Relaxed structures from a DFT study of one Pb atom on free-standing monolayer 1H-WS2 with a vacancy of one W and three of its S neighbours (cut from the upper face)

They can include metastable forms and reference structures, such as a clean host or a free molecule. Learned potentials proposed many of the starting structures, and made any amorphous part.

A slab (PbS51W26), relaxed in r2SCAN+rVV10:
78
Lattice="14.2655 8.2362 0 -14.2655 8.2362 0 0 0 17" pbc="T T F"
S 9.467 7.341 6.548
S -1.579 15.52 6.487
S -3.138 1.845 6.558
S -1.591 4.604 6.579
S 1.617 4.58 6.612
S 4.744 4.589 6.646
S 7.89 4.574 6.61
S -3.177 7.346 6.643
S 0.006 7.356 6.627
S 3.176 7.359 6.639
S 6.332 7.356 6.635
S -11.114 10.025 6.633
S -4.765 10.068 6.642
S -1.571 10.104 6.625
S 1.588 10.116 6.637
S -3.195 12.782 6.561
S 0.087 12.912 6.599
S 3.191 12.887 6.645
S -7.931 4.615 6.69
S -4.756 4.587 6.666
S -9.574 7.339 6.684
S -6.357 7.331 6.67
S -7.946 10.076 6.655
S 4.77 10.112 6.656
S 7.944 10.114 6.65
S 0.053 1.478 7.151
W 11.122 8.187 8.01
W -1.638 13.79 8.024
W -1.526 2.788 8.08
W 9.504 5.511 8.13
W -4.695 2.736 8.195
W 1.617 2.79 8.162
W 4.734 2.764 8.216
W -6.331 5.507 8.24
W -3.151 5.509 8.204
W 0.006 5.498 8.17
W 3.168 5.528 8.208
W 6.336 5.516 8.19
W -7.944 8.255 8.226
W -4.758 8.253 8.218
W -1.583 8.269 8.192
W 1.587 8.275 8.195
W 4.758 8.271 8.208
W 7.941 8.26 8.184
W -6.347 11 8.2
W -3.167 11.004 8.186
W -0.005 11.05 8.179
W 3.172 11.028 8.205
W 6.357 11.009 8.233
W 1.634 13.782 8.23
W -9.532 5.527 8.251
W -11.136 8.288 8.253
S 1.167 15.765 9.251
S -2.961 1.711 9.681
S -1.54 4.54 9.726
S 7.939 4.613 9.736
S 0.002 7.334 9.739
S 9.587 7.328 9.679
S -1.572 10.112 9.748
S 1.563 10.118 9.749
S -3.165 12.898 9.688
S -0.072 12.966 9.711
S 3.094 1.875 9.801
S -7.922 4.6 9.804
S -4.71 4.563 9.772
S 1.561 4.59 9.753
S 4.755 4.607 9.766
S -6.343 7.347 9.793
S -3.153 7.339 9.768
S 6.359 7.347 9.756
S -9.569 7.393 9.801
S 3.165 7.359 9.768
S -7.935 10.099 9.772
S -4.75 10.101 9.764
S 4.754 10.096 9.778
S 7.979 10.075 9.764
S 3.124 12.843 9.799
Pb -1.477 15.55 10.513

A slab (PbS51W26), relaxed in r2SCAN+rVV10:
78
Lattice="14.2655 8.2362 0 -14.2655 8.2362 0 0 0 17" pbc="T T F"
Pb 1.244 15.752 6.478
S -3.178 1.835 7.258
S -1.595 4.567 7.304
S 1.631 4.59 7.323
S 9.514 7.334 7.305
S -3.16 12.765 7.324
S -7.942 4.585 7.403
S -4.766 4.57 7.377
S 4.753 4.566 7.373
S -9.572 7.307 7.403
S -6.359 7.31 7.386
S -3.178 7.316 7.366
S 0.005 7.332 7.355
S 3.182 7.337 7.373
S 6.34 7.33 7.367
S -11.123 9.989 7.362
S -4.763 10.048 7.373
S -7.941 10.06 7.373
S -1.578 10.073 7.374
S 1.583 10.083 7.374
S 4.755 10.088 7.387
S 7.924 10.078 7.378
S -6.348 12.802 7.355
S 0.054 12.873 7.363
S 3.151 12.872 7.403
S 0.113 1.59 7.692
S -1.321 15.578 7.694
W -1.579 2.722 8.793
W 11.119 8.242 8.794
W -4.719 2.724 8.913
W 4.735 2.733 8.932
W 1.604 2.81 8.869
W -3.156 5.476 8.919
W 0.011 5.471 8.888
W 3.172 5.502 8.935
W 6.342 5.494 8.923
W -7.95 8.238 8.941
W -4.761 8.225 8.941
W -1.587 8.233 8.923
W 1.587 8.245 8.928
W 4.762 8.247 8.941
W 7.945 8.231 8.92
W -6.346 10.975 8.928
W -3.179 10.974 8.936
W 0 11.004 8.934
W 3.156 11.002 8.942
W -4.733 13.727 8.889
W -1.631 13.677 8.871
W -9.535 5.505 8.967
W -6.343 5.484 8.953
W -11.165 8.21 8.987
W 6.344 10.987 8.953
W 1.571 13.799 8.989
S -12.929 7.465 10.339
S -3.008 1.737 10.416
S -1.54 4.488 10.428
S 9.609 7.326 10.429
S 3.074 1.847 10.498
S -4.725 4.547 10.49
S -7.927 4.577 10.522
S 1.554 4.575 10.485
S 4.758 4.571 10.49
S 7.944 4.59 10.468
S -6.353 7.321 10.507
S -3.16 7.3 10.491
S -0.003 7.297 10.468
S 3.17 7.33 10.5
S 6.364 7.322 10.492
S -9.559 7.357 10.517
S -7.944 10.074 10.496
S -4.763 10.062 10.5
S -1.58 10.065 10.491
S 1.569 10.078 10.497
S 4.749 10.077 10.508
S 7.965 10.055 10.491
S -3.186 12.839 10.485
S 3.116 12.836 10.518
S -0.063 12.885 10.5

A slab (PbS51W26), relaxed in r2SCAN+rVV10:
78
Lattice="14.2655 8.2362 0 -14.2655 8.2362 0 0 0 17" pbc="T T F"
Pb 13.004 8.961 5.959
S -3.076 1.776 7.829
S 1.632 4.62 7.822
S -1.595 4.659 7.79
S 9.433 7.287 7.79
S -11.09 10.025 7.846
S -3.185 12.749 7.823
S 0.038 12.828 7.847
S -7.947 4.588 7.934
S -4.763 4.561 7.898
S 4.753 4.573 7.884
S -9.564 7.314 7.911
S -6.357 7.3 7.91
S -3.188 7.326 7.893
S 6.327 7.333 7.893
S 0.01 7.369 7.865
S 3.186 7.351 7.89
S -7.934 10.043 7.891
S -4.773 10.037 7.89
S -1.585 10.069 7.884
S 1.6 10.086 7.891
S 4.764 10.091 7.91
S 7.934 10.08 7.898
S -6.377 12.779 7.866
S 3.148 12.861 7.911
S 0.055 1.682 8.109
S -1.426 15.585 8.117
W -1.461 2.879 9.29
W 11.041 8.061 9.291
W -4.702 2.714 9.421
W 4.743 2.738 9.439
W 1.621 2.829 9.355
W -3.155 5.48 9.443
W 0.006 5.512 9.393
W 3.171 5.513 9.443
W 6.333 5.489 9.442
W -1.587 8.242 9.442
W 7.942 8.228 9.443
W 1.594 8.256 9.449
W -6.354 10.963 9.449
W -3.189 10.969 9.443
W -0.001 10.995 9.439
W -4.771 13.711 9.394
W -1.639 13.653 9.357
W -9.552 5.514 9.487
W -6.335 5.479 9.478
W -7.944 8.224 9.463
W -4.769 8.223 9.466
W -11.13 8.265 9.471
W 4.759 8.254 9.466
W 3.171 11.003 9.463
W 6.353 10.983 9.478
W 1.542 13.742 9.472
S -13.137 7.585 10.324
S -2.909 1.68 10.845
S 3.07 1.868 10.989
S -4.713 4.519 11.008
S -1.52 4.546 10.982
S -7.936 4.582 11.041
S 1.548 4.578 10.979
S 4.749 4.572 11.005
S -6.352 7.31 11.037
S -3.163 7.305 11.013
S 0.004 7.32 10.989
S 3.169 7.33 11.019
S 6.357 7.322 11.014
S 9.568 7.279 10.983
S -9.58 7.374 11.037
S -7.947 10.065 11.014
S -4.764 10.062 11.02
S -1.586 10.073 11.006
S 1.575 10.085 11.014
S 4.759 10.081 11.037
S 7.995 10.057 11.008
S -6.338 12.808 10.989
S -3.191 12.842 10.98
S 3.089 12.845 11.037
S -0.082 12.879 10.99

A slab (PbS51W26), relaxed in r2SCAN+rVV10:
78
Lattice="14.2655 8.2362 0 -14.2655 8.2362 0 0 0 17" pbc="T T F"
S -3.17 1.83 6.9
S 0 1.841 6.867
S 3.171 1.831 6.9
S -1.607 4.624 6.915
S 1.608 4.623 6.916
S -12.672 7.316 6.867
S -9.458 7.317 6.915
S 9.458 7.317 6.916
S 12.672 7.316 6.866
S -3.2 12.769 6.915
S 0 12.812 6.9
S 3.2 12.769 6.915
S -7.894 4.558 6.99
S -4.75 4.569 6.998
S 4.75 4.569 6.999
S 7.894 4.558 6.99
S -6.327 7.318 7.014
S -3.174 7.334 7.014
S 3.174 7.334 7.014
S 6.327 7.318 7.014
S 0 7.357 6.99
S -7.934 10.066 6.999
S -4.764 10.057 7.014
S -1.581 10.075 6.998
S 1.582 10.075 6.999
S 4.764 10.057 7.014
S 7.934 10.065 6.998
W -1.52 2.774 8.378
W 1.52 2.774 8.378
W -11.103 8.166 8.378
W 11.103 8.166 8.378
W -1.642 13.769 8.378
W 1.642 13.769 8.378
W -4.716 2.723 8.533
W 4.716 2.723 8.534
W -9.517 5.495 8.507
W 0 5.483 8.507
W 9.517 5.495 8.508
W 0 11.026 8.534
W -6.328 5.482 8.568
W -3.156 5.48 8.555
W 3.156 5.48 8.555
W 6.329 5.482 8.569
W -7.942 8.229 8.555
W -4.755 8.236 8.584
W 4.755 8.236 8.584
W 7.942 8.23 8.555
W -1.583 8.251 8.568
W 1.584 8.251 8.568
W -6.353 10.976 8.568
W -3.167 10.999 8.555
W 3.168 11 8.555
W 6.354 10.976 8.568
Pb 0.002 0 9.363
S -2.993 1.728 9.995
S 2.993 1.728 9.995
S 0 13.017 9.994
S -4.725 4.541 10.118
S -1.53 4.494 10.059
S 1.53 4.493 10.059
S 4.725 4.541 10.119
S -7.943 4.586 10.109
S 7.944 4.586 10.11
S -9.609 7.315 10.058
S -6.358 7.316 10.134
S -3.156 7.308 10.133
S 0 7.301 10.109
S 3.157 7.308 10.134
S 6.359 7.316 10.134
S 9.61 7.315 10.059
S -7.97 10.058 10.119
S -4.75 10.085 10.134
S -1.57 10.11 10.118
S 1.57 10.11 10.118
S 4.751 10.085 10.134
S 7.971 10.058 10.118
S -3.126 12.901 10.059
S 3.127 12.9 10.059
